Relaxed structures from a DFT study of interstitial Fe at the perfect screw dislocation in Si (Fd-3m)

They can include metastable forms and reference structures, such as a clean host or a free molecule. Learned potentials proposed many of the starting structures, and made any amorphous part.

The defect in the dipole's cell (FeSi576, charge +2, net moment 3.1 μB), relaxed in r2SCAN:
577
Lattice="20.3435 -18.8596 1.9249 19.8426 18.8596 -1.9245 0 0 15.3992" pbc="T T T"
Si 28.891 9.816 -0.956
Si 13.284 8.965 -0.694
Si 26.657 9.074 -0.733
Si 13.277 6.609 -0.627
Si 15.504 9.768 -0.554
Si 24.413 13.009 -0.576
Si 17.764 5.875 -0.463
Si 24.44 5.927 -0.532
Si 19.982 6.681 -0.451
Si 19.974 9.038 -0.495
Si 22.196 9.843 -0.537
Si 15.507 12.126 -0.521
Si 22.191 12.203 -0.485
Si 17.724 12.93 -0.446
Si 17.79 3.52 -0.321
Si 17.705 15.286 -0.313
Si 19.914 16.104 -0.292
Si 13.568 -0.452 0.048
Si 15.733 0.363 -0.028
Si 39.055 0.386 0.016
Si 19.85 18.456 -0.041
Si 5.596 0.441 0.081
Si 28.792 0.535 0.086
Si 24.638 -3.507 0.39
Si 13.502 -2.811 0.36
Si 5.487 2.786 0.36
Si 34.525 3.476 0.394
Si 26.858 -2.699 0.527
Si 32.302 2.661 0.531
Si 11.317 -3.701 0.645
Si 7.718 3.509 0.608
Si 11.306 -6.019 0.719
Si 7.71 5.884 0.703
Si 29.135 -6.674 0.832
Si 30.018 6.671 0.847
Si 30.022 9.031 0.921
Si 9.054 -6.684 1.044
Si 9.925 6.651 1.048
Si 9.925 9.015 0.966
Si 31.346 -5.904 1.177
Si 27.757 3.667 1.23
Si 27.77 5.994 1.167
Si 12.159 9.764 1.185
Si 25.546 9.85 1.238
Si 31.359 -3.513 1.252
Si 12.203 2.678 1.349
Si 14.409 5.844 1.342
Si 25.545 12.215 1.3
Si 6.764 -2.663 1.377
Si 16.631 6.643 1.437
Si 23.324 6.707 1.404
Si 16.627 9 1.387
Si 23.319 9.065 1.371
Si 18.847 9.803 1.429
Si 14.382 12.909 1.39
Si 4.546 -3.487 1.5
Si 33.596 -2.813 1.529
Si 25.569 2.793 1.528
Si 14.423 3.485 1.491
Si 21.105 5.903 1.48
Si 18.841 12.16 1.474
Si 21.058 12.966 1.462
Fe 30.409 -0.581 1.554
Si 10.284 -0.549 1.604
Si 18.916 2.735 1.637
Si 21.127 3.546 1.615
Si 21.031 15.321 1.605
Si 33.459 -0.472 1.835
Si 23.35 -0.383 1.919
Si 2.197 0.417 1.907
Si 12.403 0.354 1.883
Si 18.987 0.384 1.905
Si 25.52 0.437 1.855
Si 35.693 0.371 1.917
Si 16.78 -0.431 1.954
Si 6.676 -0.339 2.027
Si 19.158 -16.121 2.186
Si 21.369 -15.306 2.204
Si 21.279 -3.54 2.208
Si 16.831 -2.784 2.187
Si 21.348 -12.95 2.336
Si 19.088 -6.699 2.339
Si 21.307 -5.895 2.35
Si 14.618 -3.587 2.291
Si 23.49 -2.726 2.255
Si 35.654 2.713 2.272
Si 4.362 3.575 2.285
Si 16.882 -12.219 2.377
Si 23.567 -12.148 2.409
Si 16.875 -9.86 2.427
Si 23.566 -9.79 2.441
Si 19.097 -9.057 2.384
Si 14.631 -5.943 2.422
Si 14.657 -13.02 2.468
Si 25.786 -6.628 2.511
Si 10.153 -2.772 2.512
Si 12.414 -9.089 2.624
Si 25.785 -8.984 2.577
Si 12.415 -6.74 2.631
Si 28.027 -3.495 2.563
Si 31.154 3.491 2.567
Si 28.023 -5.865 2.698
Si 8.813 2.868 2.655
Si 31.153 5.856 2.701
Si 8.71 0.563 2.932
Si 28.894 9.829 2.9
Si 7.935 -5.866 3.035
Si 28.801 0.558 3.012
Si 11.058 5.849 3.04
Si 32.507 -6.742 3.099
Si 28.908 2.873 3.079
Si 26.664 9.072 3.14
Si 7.946 -3.497 3.155
Si 30.213 -2.703 3.182
Si 11.06 3.483 3.182
Si 13.282 6.634 3.226
Si 26.664 6.712 3.151
Si 13.278 8.997 3.157
Si 24.44 5.932 3.326
Si 15.504 9.778 3.295
Si 22.192 9.837 3.31
Si 15.5 12.134 3.327
Si 24.409 12.999 3.263
Si 17.757 5.868 3.384
Si 19.976 6.675 3.395
Si 19.971 9.033 3.352
Si 22.188 12.196 3.362
Si 17.718 12.939 3.404
Si 34.722 -3.595 3.451
Si 3.396 -2.718 3.481
Si 15.563 2.698 3.472
Si 17.779 3.511 3.524
Si 24.457 3.577 3.453
Si 17.699 15.295 3.541
Si 36.931 -2.786 3.551
Si 22.247 2.767 3.56
Si 19.908 16.107 3.563
Si 26.747 -0.37 3.749
Si 3.243 -0.378 3.822
Si 36.869 -0.433 3.79
Si 15.604 0.356 3.83
Si 22.294 0.416 3.829
Si 39.078 0.386 3.835
Si 19.833 18.458 3.83
Si 13.379 -0.458 3.93
Si 20.103 -0.403 3.856
Si 5.407 0.437 3.898
Si 32.503 0.377 3.892
Si 22.496 -16.093 4.104
Si 18.033 -15.344 4.143
Si 17.951 -3.568 4.126
Si 20.162 -2.755 4.104
Si 24.632 -3.497 4.241
Si 13.488 -2.803 4.209
Si 5.474 2.796 4.211
Si 18.007 -12.986 4.281
Si 24.689 -12.93 4.336
Si 20.228 -12.181 4.27
Si 20.22 -9.823 4.31
Si 15.754 -6.724 4.334
Si 22.435 -6.661 4.299
Si 17.973 -5.924 4.259
Si 30.389 -0.509 4.303
Si 34.525 3.497 4.26
Si 13.541 -12.238 4.44
Si 15.758 -9.082 4.368
Si 22.443 -9.02 4.352
Si 24.658 -5.857 4.395
Si 26.857 -2.691 4.366
Si 32.302 2.701 4.403
Si 26.912 -12.148 4.506
Si 13.539 -9.885 4.504
Si 26.912 -9.793 4.517
Si 11.256 -3.525 4.459
Si 7.658 3.686 4.494
Si 11.265 -5.899 4.555
Si 7.67 6.005 4.568
Si 29.147 -6.681 4.685
Si 30.02 6.655 4.692
Si 29.141 -9.041 4.761
Si 9.93 9.026 4.816
Si 30.019 9.019 4.766
Si 9.05 -6.667 4.902
Si 9.922 6.667 4.893
Si 31.394 -5.992 4.996
Si 27.803 5.89 5.033
Si 31.419 -3.661 5.061
Si 27.807 3.516 5.127
Si 12.157 9.782 5.054
Si 25.532 9.871 5.084
Si 6.772 -2.695 5.198
Si 12.212 2.648 5.226
Si 14.408 5.832 5.188
Si 16.627 8.998 5.234
Si 23.313 9.067 5.222
Si 25.531 12.226 5.152
Si 14.384 12.912 5.247
Si 4.551 -3.503 5.338
Si 14.431 3.469 5.345
Si 21.097 5.907 5.329
Si 16.63 6.639 5.287
Si 23.315 6.709 5.254
Si 18.849 9.804 5.277
Si 18.843 12.162 5.319
Si 21.063 12.971 5.31
Si 33.609 -2.803 5.377
Si 25.579 2.784 5.38
Si 8.688 0.532 5.453
Si 18.907 2.736 5.482
Si 21.118 3.551 5.461
Si 21.04 15.328 5.452
Si 33.682 -0.451 5.712
Si 6.57 -0.372 5.733
Si 18.969 0.384 5.73
Si 25.673 0.44 5.68
Si 16.778 -0.433 5.757
Si 23.452 -0.376 5.764
Si 2.196 0.415 5.804
Si 35.842 0.368 5.779
Si 12.298 0.324 5.877
Si 19.166 -16.123 6.03
Si 21.378 -15.315 6.05
Si 16.823 -2.784 6.027
Si 14.613 -3.593 6.135
Si 21.288 -3.531 6.062
Si 23.504 -2.719 6.114
Si 35.681 2.708 6.114
Si 4.359 3.573 6.141
Si 21.354 -12.958 6.183
Si 16.886 -12.209 6.23
Si 19.1 -9.05 6.236
Si 19.092 -6.693 6.193
Si 21.312 -5.888 6.202
Si 14.664 -13.007 6.33
Si 23.573 -12.156 6.259
Si 16.879 -9.851 6.279
Si 23.565 -9.8 6.29
Si 14.63 -5.948 6.262
Si 12.408 -9.087 6.447
Si 25.792 -9.019 6.421
Si 12.407 -6.73 6.433
Si 25.784 -6.658 6.357
Si 28.008 -3.517 6.409
Si 8.82 2.755 6.361
Si 31.126 3.486 6.445
Si 28.01 -5.88 6.545
Si 10.162 -2.882 6.505
Si 31.138 5.855 6.559
Si 28.891 9.817 6.744
Si 10.264 -0.576 6.782
Si 30.398 -0.615 6.79
Si 7.917 -5.861 6.893
Si 30.259 -2.922 6.935
Si 11.041 5.845 6.882
Si 32.504 -6.72 6.983
Si 7.915 -3.496 7.034
Si 11.028 3.477 7.004
Si 26.652 6.728 6.957
Si 13.283 8.968 6.999
Si 26.656 9.077 6.965
Si 28.918 2.757 7.069
Si 13.277 6.611 7.068
Si 15.503 9.77 7.144
Si 24.412 13.009 7.122
Si 17.763 5.876 7.236
Si 24.439 5.927 7.167
Si 19.981 6.682 7.248
Si 19.973 9.039 7.204
Si 22.195 9.844 7.162
Si 15.505 12.128 7.176
Si 22.189 12.204 7.214
Si 34.717 -3.595 7.302
Si 3.414 -2.72 7.324
Si 15.579 2.707 7.331
Si 24.45 3.571 7.299
Si 17.722 12.931 7.254
Si 36.926 -2.784 7.411
Si 22.238 2.767 7.401
Si 17.79 3.521 7.378
Si 17.703 15.287 7.389
Si 19.912 16.104 7.41
Si 32.429 0.328 7.599
Si 22.283 0.413 7.639
Si 13.568 -0.451 7.747
Si 3.367 -0.376 7.682
Si 20.078 -0.403 7.686
Si 26.661 -0.379 7.712
Si 36.89 -0.435 7.687
Si 15.732 0.365 7.671
Si 39.073 0.388 7.711
Si 19.847 18.455 7.666
Si 5.593 0.44 7.78
Si 20.153 -2.754 7.95
Si 22.491 -16.091 7.964
Si 18.047 -15.335 7.988
Si 17.941 -3.563 7.972
Si 28.772 0.541 7.996
Si 18.017 -12.981 8.128
Si 20.234 -12.178 8.116
Si 22.437 -6.664 8.148
Si 17.965 -5.921 8.108
Si 24.642 -3.509 8.093
Si 13.502 -2.81 8.06
Si 5.485 2.785 8.059
Si 34.532 3.475 8.095
Si 24.69 -12.931 8.196
Si 20.224 -9.822 8.158
Si 15.752 -9.08 8.219
Si 22.445 -9.021 8.2
Si 15.745 -6.722 8.185
Si 24.659 -5.866 8.241
Si 26.862 -2.702 8.235
Si 32.314 2.655 8.221
Si 13.527 -12.227 8.293
Si 11.317 -3.7 8.344
Si 7.717 3.507 8.308
Si 26.905 -12.132 8.405
Si 13.524 -9.862 8.352
Si 26.908 -9.783 8.395
Si 11.306 -6.019 8.419
Si 7.709 5.881 8.402
Si 29.146 -6.681 8.535
Si 30.016 6.674 8.548
Si 29.144 -9.043 8.615
Si 30.022 9.033 8.621
Si 9.054 -6.684 8.743
Si 9.924 6.647 8.749
Si 9.925 9.01 8.667
Si 31.368 -5.933 8.877
Si 27.753 3.687 8.937
Si 27.765 6.006 8.867
Si 12.163 9.747 8.888
Si 25.545 9.852 8.936
Si 31.376 -3.571 8.964
Si 12.202 2.679 9.048
Si 14.407 5.847 9.041
Si 25.545 12.216 8.999
Si 6.763 -2.663 9.077
Si 16.631 6.643 9.137
Si 23.323 6.707 9.103
Si 16.625 9 9.085
Si 23.318 9.066 9.07
Si 18.846 9.804 9.129
Si 14.382 12.903 9.092
Si 4.545 -3.486 9.2
Si 33.594 -2.811 9.229
Si 25.569 2.793 9.228
Si 14.422 3.488 9.191
Si 21.104 5.904 9.179
Si 18.839 12.16 9.174
Si 21.056 12.966 9.163
Si 10.284 -0.548 9.303
Si 18.915 2.736 9.336
Si 21.126 3.547 9.314
Si 21.029 15.321 9.306
Si 33.522 -0.466 9.524
Si 25.5 0.434 9.547
Si 23.335 -0.382 9.619
Si 2.194 0.415 9.611
Si 12.403 0.355 9.583
Si 18.985 0.385 9.605
Si 35.73 0.361 9.616
Si 16.779 -0.43 9.654
Si 6.674 -0.339 9.728
Si 19.163 -16.12 9.884
Si 21.372 -15.305 9.904
Si 21.277 -3.54 9.907
Si 16.83 -2.784 9.886
Si 21.35 -12.95 10.035
Si 19.088 -6.699 10.039
Si 21.306 -5.895 10.049
Si 14.617 -3.587 9.99
Si 23.487 -2.725 9.953
Si 35.666 2.705 9.968
Si 4.361 3.573 9.986
Si 16.885 -12.218 10.076
Si 23.568 -12.149 10.109
Si 16.876 -9.859 10.126
Si 23.566 -9.791 10.14
Si 19.098 -9.057 10.083
Si 14.631 -5.942 10.121
Si 14.662 -13.021 10.168
Si 25.789 -6.632 10.21
Si 10.153 -2.771 10.211
Si 12.414 -9.088 10.324
Si 25.785 -8.987 10.277
Si 12.416 -6.739 10.331
Si 28.037 -3.504 10.272
Si 31.159 3.488 10.258
Si 28.026 -5.871 10.396
Si 8.812 2.867 10.355
Si 31.156 5.853 10.397
Si 28.791 0.57 10.496
Si 8.708 0.562 10.632
Si 28.894 9.831 10.6
Si 7.934 -5.865 10.734
Si 11.058 5.847 10.741
Si 32.516 -6.766 10.802
Si 28.912 2.874 10.776
Si 26.661 6.721 10.85
Si 26.663 9.078 10.841
Si 7.946 -3.496 10.855
Si 30.256 -2.807 10.888
Si 11.059 3.481 10.883
Si 13.282 6.632 10.931
Si 13.278 8.994 10.865
Si 24.44 5.933 11.025
Si 15.505 9.775 10.997
Si 22.192 9.836 11.01
Si 15.501 12.131 11.028
Si 24.409 12.998 10.963
Si 34.717 -3.601 11.148
Si 17.756 5.868 11.084
Si 19.976 6.675 11.094
Si 19.971 9.032 11.052
Si 22.188 12.195 11.062
Si 17.718 12.937 11.107
Si 3.395 -2.719 11.182
Si 15.562 2.699 11.172
Si 17.779 3.511 11.224
Si 24.456 3.578 11.151
Si 17.696 15.294 11.243
Si 36.926 -2.789 11.255
Si 22.246 2.768 11.26
Si 19.906 16.106 11.265
Si 26.771 -0.342 11.419
Si 3.241 -0.379 11.525
Si 36.867 -0.437 11.505
Si 15.604 0.357 11.53
Si 22.29 0.417 11.531
Si 39.074 0.383 11.548
Si 19.83 18.457 11.539
Si 13.379 -0.458 11.63
Si 20.1 -0.402 11.558
Si 5.405 0.436 11.6
Si 32.533 0.366 11.553
Si 30.426 -0.573 11.703
Si 22.494 -16.094 11.805
Si 18.038 -15.343 11.842
Si 17.95 -3.568 11.825
Si 20.161 -2.754 11.803
Si 24.635 -3.489 11.936
Si 13.489 -2.802 11.909
Si 5.473 2.795 11.911
Si 18.011 -12.985 11.98
Si 24.687 -12.932 12.036
Si 20.23 -12.179 11.97
Si 20.222 -9.821 12.01
Si 15.755 -6.724 12.034
Si 22.437 -6.658 11.997
Si 17.973 -5.924 11.958
Si 34.53 3.492 11.952
Si 13.543 -12.238 12.137
Si 15.759 -9.082 12.067
Si 22.444 -9.018 12.051
Si 24.66 -5.852 12.091
Si 26.855 -2.669 12.05
Si 32.312 2.687 12.086
Si 26.91 -12.153 12.206
Si 13.54 -9.885 12.203
Si 26.909 -9.798 12.217
Si 11.256 -3.524 12.158
Si 7.657 3.685 12.195
Si 11.265 -5.898 12.255
Si 7.669 6.003 12.268
Si 29.144 -6.694 12.385
Si 30.022 6.656 12.387
Si 29.138 -9.051 12.462
Si 9.928 9.023 12.518
Si 30.021 9.019 12.465
Si 9.05 -6.665 12.602
Si 9.922 6.665 12.594
Si 31.397 -6.039 12.706
Si 27.804 5.898 12.728
Si 31.416 -3.723 12.769
Si 27.809 3.526 12.808
Si 12.156 9.776 12.767
Si 25.532 9.871 12.786
Si 6.773 -2.695 12.898
Si 12.212 2.648 12.926
Si 14.409 5.83 12.891
Si 16.628 8.997 12.935
Si 23.314 9.066 12.922
Si 25.532 12.226 12.853
Si 4.552 -3.503 13.038
Si 14.431 3.468 13.046
Si 21.097 5.907 13.029
Si 16.631 6.637 12.988
Si 23.315 6.708 12.954
Si 18.85 9.802 12.978
Si 18.845 12.16 13.02
Si 14.384 12.905 12.951
Si 21.064 12.97 13.01
Si 33.592 -2.828 13.077
Si 25.583 2.789 13.078
Si 8.689 0.532 13.152
Si 18.907 2.737 13.182
Si 21.118 3.551 13.161
Si 21.042 15.327 13.151
Si 33.627 -0.476 13.419
Si 6.571 -0.372 13.433
Si 18.97 0.384 13.432
Si 25.685 0.445 13.361
Si 16.779 -0.433 13.458
Si 23.461 -0.373 13.458
Si 2.194 0.414 13.509
Si 35.798 0.356 13.489
Si 12.298 0.323 13.577
Si 19.165 -16.125 13.732
Si 16.824 -2.784 13.727
Si 21.376 -15.316 13.751
Si 14.613 -3.592 13.835
Si 21.288 -3.53 13.76
Si 23.504 -2.716 13.808
Si 35.67 2.7 13.814
Si 4.358 3.574 13.842
Si 21.353 -12.959 13.884
Si 16.887 -12.21 13.928
Si 19.101 -9.05 13.936
Si 19.093 -6.692 13.892
Si 21.313 -5.887 13.901
Si 14.666 -13.01 14.026
Si 23.572 -12.157 13.959
Si 16.879 -9.852 13.978
Si 23.564 -9.8 13.989
Si 14.631 -5.947 13.962
Si 12.409 -9.086 14.145
Si 25.791 -9.019 14.12
Si 12.407 -6.729 14.132
Si 25.781 -6.658 14.053
Si 27.992 -3.512 14.092
Si 8.821 2.754 14.062
Si 31.147 3.491 14.128
Si 28.005 -5.877 14.237
Si 10.163 -2.882 14.204
Si 30.328 -0.603 14.193
Si 31.143 5.86 14.255
Si 10.265 -0.577 14.482
Si 7.918 -5.861 14.593
Si 30.24 -2.899 14.596
Si 11.042 5.844 14.583
Si 32.502 -6.725 14.698
Si 7.915 -3.496 14.733
Si 28.936 2.787 14.739
Si 11.028 3.477 14.705
Si 26.655 6.724 14.658
Si 34.715 -3.602 14.998
Si 3.415 -2.72 15.023
Si 15.58 2.705 15.031
Si 24.451 3.571 14.997
Si 36.921 -2.786 15.114
Si 22.239 2.767 15.101
Si 32.319 0.333 15.302
Si 22.293 0.413 15.338
Si 3.372 -0.376 15.382
Si 20.085 -0.402 15.386
Si 26.664 -0.375 15.411
Si 36.864 -0.436 15.391
Si 20.155 -2.754 15.65
Si 22.49 -16.091 15.665
Si 18.039 -15.341 15.689
Si 17.943 -3.563 15.672
Si 18.013 -12.985 15.828
Si 20.231 -12.181 15.816
Si 22.436 -6.664 15.847
Si 17.966 -5.92 15.807
Si 24.69 -12.93 15.896
Si 20.223 -9.824 15.858
Si 15.754 -9.079 15.918
Si 22.444 -9.021 15.899
Si 15.746 -6.721 15.885
Si 24.658 -5.865 15.938
Si 13.531 -12.223 15.989
Si 26.905 -12.13 16.105
Si 13.526 -9.86 16.05
Si 26.907 -9.779 16.094
Si 29.143 -9.038 16.314
